Relaxed surfaces of SmTiPt6 (P4/mmm)

Miller indices refer to the conventional cell with roughly a = 4.0 Å, c = 8.1 Å. A slab's termination, or an adsorbate's site, needn't be the most stable one. Unless it was free, the lattice is the bulk crystal's, which may come from another functional.

A (112) slab (24 Pt, 4 Sm and 4 Ti atoms), relaxed in r2SCAN:
32
Lattice="5.7047 0 0 0 9.873 0 0 0 22.6264" pbc="T T F"
Sm 0 6.568 7.524
Pt 1.475 3.934 7.79
Pt 4.23 3.934 7.79
Pt 2.852 6.555 7.834
Pt 0 1.587 7.901
Pt 1.419 9.193 7.958
Pt 4.286 9.193 7.958
Ti 2.852 1.654 8.051
Pt 0 4.98 10.043
Pt 1.42 2.304 10.145
Pt 4.284 2.304 10.145
Sm 2.852 4.882 10.106
Ti 0 9.853 10.061
Pt 1.406 7.494 10.164
Pt 4.299 7.494 10.164
Pt 2.852 9.821 10.236
Pt 0 8.262 12.391
Pt 1.447 0.715 12.463
Pt 4.258 0.715 12.463
Sm 0 3.327 12.521
Pt 1.432 5.905 12.482
Pt 4.273 5.905 12.482
Pt 2.852 3.229 12.583
Ti 2.852 8.229 12.566
Ti 0 6.555 14.576
Pt 2.852 6.623 14.725
Pt 1.434 8.889 14.668
Pt 4.271 8.889 14.668
Pt 0 1.654 14.793
Pt 1.377 4.276 14.836
Pt 4.327 4.276 14.836
Sm 2.852 1.641 15.103

A (112) slab with OH added as an adsorbate (1 H, 1 O, 48 Pt, 8 Sm and 8 Ti atoms), relaxed in r2SCAN with the first 32 atoms held:
66
Lattice="5.7047 9.873 0 -5.7047 9.873 0 0 0 22.6264" pbc="T T F"
Sm 0 6.568 6.274
Sm 0 16.441 6.274
Pt -1.475 3.934 6.54
Pt 1.475 3.934 6.54
Pt -1.475 13.807 6.54
Pt 1.475 13.807 6.54
Pt -2.852 6.555 6.584
Pt 2.852 6.555 6.584
Pt 0 1.587 6.651
Pt -4.286 9.193 6.708
Pt -1.419 9.193 6.708
Pt 1.419 9.193 6.708
Pt 4.286 9.193 6.708
Pt 0 11.46 6.651
Ti -2.852 11.527 6.801
Ti 2.852 11.527 6.801
Pt 0 4.98 8.793
Ti 0 9.853 8.811
Pt 0 14.853 8.793
Ti 0 19.726 8.811
Pt -4.299 7.494 8.914
Pt -1.406 7.494 8.914
Pt 1.406 7.494 8.914
Pt 4.299 7.494 8.914
Pt -4.284 12.177 8.895
Pt -1.42 12.177 8.895
Pt 1.42 12.177 8.895
Pt 4.284 12.177 8.895
Sm -2.852 14.755 8.856
Sm 2.852 14.755 8.856
Pt -2.852 9.821 8.986
Pt 2.852 9.821 8.986
Pt 0.001 8.272 11.121
Pt -0.001 18.131 11.137
Pt 1.413 5.918 11.243
Pt -4.262 10.587 11.205
Pt -1.45 10.59 11.212
Pt 1.443 10.592 11.209
Pt 4.253 10.585 11.209
Pt -1.442 15.779 11.23
Pt 1.431 15.771 11.222
Sm -0.01 3.336 11.253
Pt -1.415 5.935 11.276
Ti -2.863 8.222 11.295
Ti 2.839 8.22 11.297
Pt -2.859 13.098 11.333
Pt 2.842 13.098 11.333
Sm -0.008 13.202 11.261
Ti 0 16.424 13.328
Pt -4.287 8.901 13.41
Pt -1.461 8.884 13.382
Pt 1.44 8.89 13.387
Pt 4.27 8.889 13.407
Pt -0.004 1.637 13.515
Pt -2.904 6.614 13.468
Pt 2.854 6.615 13.465
Pt -0.005 11.532 13.523
Pt -1.411 4.248 13.556
Pt 1.388 4.247 13.554
Pt -1.383 14.14 13.577
Pt 1.363 14.129 13.582
Ti 0.004 6.571 13.722
Sm -2.853 11.502 13.864
Sm 2.845 11.501 13.866
O -0.111 6.639 15.514
H -0.93 6.639 16.021

A (112) slab with OH added as an adsorbate (1 H, 1 O, 48 Pt, 8 Sm and 8 Ti atoms), relaxed in r2SCAN with the first 32 atoms held:
66
Lattice="5.7047 9.873 0 -5.7047 9.873 0 0 0 22.6264" pbc="T T F"
Sm 0 6.568 6.274
Sm 0 16.441 6.274
Pt -1.475 3.934 6.54
Pt 1.475 3.934 6.54
Pt -1.475 13.807 6.54
Pt 1.475 13.807 6.54
Pt -2.852 6.555 6.584
Pt 2.852 6.555 6.584
Pt 0 1.587 6.651
Pt -4.286 9.193 6.708
Pt -1.419 9.193 6.708
Pt 1.419 9.193 6.708
Pt 4.286 9.193 6.708
Pt 0 11.46 6.651
Ti -2.852 11.527 6.801
Ti 2.852 11.527 6.801
Pt 0 4.98 8.793
Ti 0 9.853 8.811
Pt 0 14.853 8.793
Ti 0 19.726 8.811
Pt -4.299 7.494 8.914
Pt -1.406 7.494 8.914
Pt 1.406 7.494 8.914
Pt 4.299 7.494 8.914
Pt -4.284 12.177 8.895
Pt -1.42 12.177 8.895
Pt 1.42 12.177 8.895
Pt 4.284 12.177 8.895
Sm -2.852 14.755 8.856
Sm 2.852 14.755 8.856
Pt -2.852 9.821 8.986
Pt 2.852 9.821 8.986
Pt -0.01 8.267 11.137
Pt -0.011 18.137 11.13
Pt -1.433 5.905 11.218
Pt 1.435 5.916 11.219
Pt -4.263 10.589 11.203
Pt -1.453 10.592 11.202
Pt 1.442 10.589 11.212
Pt -1.435 15.777 11.223
Pt 1.429 15.776 11.235
Sm -0.001 3.321 11.294
Ti -2.852 8.229 11.301
Ti 2.853 8.239 11.304
Pt 4.269 10.641 11.258
Pt 2.841 13.112 11.329
Sm -0.009 13.2 11.27
Pt -2.867 13.093 11.354
Ti -0.037 6.596 13.313
Ti -0.03 16.426 13.323
Pt -4.272 8.855 13.385
Pt -1.445 8.914 13.413
Pt 1.418 8.882 13.413
Pt 4.255 8.874 13.401
Pt -2.837 6.623 13.478
Pt 2.886 6.633 13.479
Pt -0.026 11.53 13.539
Pt -0.097 1.493 13.559
Pt -1.423 4.282 13.567
Pt 1.35 4.408 13.568
Pt -1.4 14.131 13.582
Pt 1.354 14.166 13.593
Sm 2.794 11.517 13.849
Sm -2.889 11.509 13.938
O 1.041 1.852 15.354
H 0.663 2.614 15.805

A (112) slab with O2H added as an adsorbate (1 H, 2 O, 48 Pt, 8 Sm and 8 Ti atoms), relaxed in r2SCAN with the first 32 atoms held:
67
Lattice="5.7047 9.873 0 -5.7047 9.873 0 0 0 22.6264" pbc="T T F"
Sm 0 6.568 6.274
Sm 0 16.441 6.274
Pt -1.475 3.934 6.54
Pt 1.475 3.934 6.54
Pt -1.475 13.807 6.54
Pt 1.475 13.807 6.54
Pt -2.852 6.555 6.584
Pt 2.852 6.555 6.584
Pt 0 1.587 6.651
Pt -4.286 9.193 6.708
Pt -1.419 9.193 6.708
Pt 1.419 9.193 6.708
Pt 4.286 9.193 6.708
Pt 0 11.46 6.651
Ti -2.852 11.527 6.801
Ti 2.852 11.527 6.801
Pt 0 4.98 8.793
Ti 0 9.853 8.811
Pt 0 14.853 8.793
Ti 0 19.726 8.811
Pt -4.299 7.494 8.914
Pt -1.406 7.494 8.914
Pt 1.406 7.494 8.914
Pt 4.299 7.494 8.914
Pt -4.284 12.177 8.895
Pt -1.42 12.177 8.895
Pt 1.42 12.177 8.895
Pt 4.284 12.177 8.895
Sm -2.852 14.755 8.856
Sm 2.852 14.755 8.856
Pt -2.852 9.821 8.986
Pt 2.852 9.821 8.986
Pt -0.003 8.275 11.12
Pt 0.004 18.132 11.136
Pt -4.256 10.588 11.208
Pt -1.449 10.589 11.213
Pt 1.447 10.594 11.209
Pt 4.261 10.589 11.205
Pt -1.438 15.776 11.228
Pt 1.434 15.772 11.22
Sm 0.002 3.34 11.252
Pt -1.42 5.93 11.253
Pt 1.408 5.934 11.271
Ti -2.851 8.222 11.299
Ti 2.854 8.223 11.293
Pt -2.85 13.099 11.335
Pt 2.849 13.099 11.332
Sm -0.003 13.202 11.259
Ti 0.012 16.426 13.328
Pt -4.277 8.903 13.413
Pt -1.444 8.871 13.385
Pt 1.457 8.894 13.373
Pt 4.284 8.902 13.405
Pt 0.007 1.642 13.518
Pt -1.396 4.246 13.545
Pt -2.895 6.621 13.458
Pt 2.889 6.62 13.466
Pt 0.006 11.533 13.52
Pt 1.387 4.269 13.562
Pt -1.374 14.137 13.577
Pt 1.375 14.134 13.576
Ti 0.047 6.567 13.836
Sm -2.841 11.5 13.862
Sm 2.855 11.505 13.868
O 0.51 7.114 15.548
O -0.697 6.312 15.844
H -1.401 6.992 15.865

A (112) slab with O2H added as an adsorbate (1 H, 2 O, 48 Pt, 8 Sm and 8 Ti atoms), relaxed in r2SCAN with the first 32 atoms held:
67
Lattice="5.7047 9.873 0 -5.7047 9.873 0 0 0 22.6264" pbc="T T F"
Sm 0 6.568 6.274
Sm 0 16.441 6.274
Pt -1.475 3.934 6.54
Pt 1.475 3.934 6.54
Pt -1.475 13.807 6.54
Pt 1.475 13.807 6.54
Pt -2.852 6.555 6.584
Pt 2.852 6.555 6.584
Pt 0 1.587 6.651
Pt -4.286 9.193 6.708
Pt -1.419 9.193 6.708
Pt 1.419 9.193 6.708
Pt 4.286 9.193 6.708
Pt 0 11.46 6.651
Ti -2.852 11.527 6.801
Ti 2.852 11.527 6.801
Pt 0 4.98 8.793
Ti 0 9.853 8.811
Pt 0 14.853 8.793
Ti 0 19.726 8.811
Pt -4.299 7.494 8.914
Pt -1.406 7.494 8.914
Pt 1.406 7.494 8.914
Pt 4.299 7.494 8.914
Pt -4.284 12.177 8.895
Pt -1.42 12.177 8.895
Pt 1.42 12.177 8.895
Pt 4.284 12.177 8.895
Sm -2.852 14.755 8.856
Sm 2.852 14.755 8.856
Pt -2.852 9.821 8.986
Pt 2.852 9.821 8.986
Pt -0.001 8.271 11.125
Pt -0.001 18.132 11.138
Pt -1.42 5.918 11.243
Pt -4.254 10.585 11.207
Pt -1.445 10.593 11.21
Pt 1.448 10.592 11.211
Pt 4.258 10.586 11.209
Pt -1.434 15.775 11.225
Pt 1.435 15.778 11.228
Sm 0.004 3.335 11.253
Pt 1.414 5.93 11.269
Ti -2.844 8.22 11.296
Ti 2.859 8.221 11.298
Pt -2.847 13.097 11.335
Pt 2.854 13.097 11.333
Sm 0.004 13.203 11.259
Ti -0.001 16.426 13.332
Pt -4.272 8.893 13.406
Pt -1.449 8.893 13.384
Pt 1.466 8.895 13.382
Pt 4.283 8.897 13.413
Pt 0.007 1.634 13.512
Pt -2.865 6.615 13.464
Pt 2.889 6.617 13.471
Pt 0.007 11.534 13.519
Pt 1.411 4.238 13.553
Pt -1.393 4.252 13.555
Pt -1.367 14.135 13.577
Pt 1.381 14.138 13.576
Ti 0.023 6.58 13.678
Sm -2.842 11.502 13.878
Sm 2.855 11.506 13.877
O 0.146 6.682 15.474
H 1.934 7.133 15.778
O 1.194 6.902 16.386

A (112) slab (48 Pt, 8 Sm and 8 Ti atoms), relaxed in r2SCAN with the first 32 atoms held:
64
Lattice="5.7047 9.873 0 -5.7047 9.873 0 0 0 22.6264" pbc="T T F"
Sm 0 6.568 6.274
Sm 0 16.441 6.274
Pt -1.475 3.934 6.54
Pt 1.475 3.934 6.54
Pt -1.475 13.807 6.54
Pt 1.475 13.807 6.54
Pt -2.852 6.555 6.584
Pt 2.852 6.555 6.584
Pt 0 1.587 6.651
Pt -4.286 9.193 6.708
Pt -1.419 9.193 6.708
Pt 1.419 9.193 6.708
Pt 4.286 9.193 6.708
Pt 0 11.46 6.651
Ti -2.852 11.527 6.801
Ti 2.852 11.527 6.801
Pt 0 4.98 8.793
Ti 0 9.853 8.811
Pt 0 14.853 8.793
Ti 0 19.726 8.811
Pt -4.299 7.494 8.914
Pt -1.406 7.494 8.914
Pt 1.406 7.494 8.914
Pt 4.299 7.494 8.914
Pt -4.284 12.177 8.895
Pt -1.42 12.177 8.895
Pt 1.42 12.177 8.895
Pt 4.284 12.177 8.895
Sm -2.852 14.755 8.856
Sm 2.852 14.755 8.856
Pt -2.852 9.821 8.986
Pt 2.852 9.821 8.986
Pt 0 8.265 11.14
Pt 0 18.136 11.143
Pt -1.432 5.907 11.233
Pt 1.432 5.907 11.235
Pt -4.257 10.589 11.215
Pt -1.448 10.589 11.216
Pt 1.45 10.589 11.216
Pt 4.259 10.59 11.215
Pt -1.432 15.781 11.233
Pt 1.432 15.781 11.234
Sm 0 3.329 11.27
Ti -2.85 8.23 11.323
Ti 2.851 8.231 11.323
Pt -2.852 13.099 11.338
Pt 2.852 13.1 11.339
Sm 0 13.201 11.269
Ti -0.002 6.563 13.328
Ti -0.001 16.433 13.331
Pt -4.271 8.893 13.419
Pt -1.433 8.893 13.419
Pt 1.435 8.894 13.419
Pt 4.272 8.893 13.418
Pt 0.001 1.66 13.538
Pt -2.852 6.626 13.473
Pt 2.853 6.626 13.473
Pt 0.001 11.533 13.538
Pt -1.376 4.278 13.583
Pt 1.379 4.275 13.583
Pt 1.378 14.149 13.583
Pt -1.378 14.15 13.582
Sm -2.852 11.514 13.868
Sm 2.854 11.516 13.868
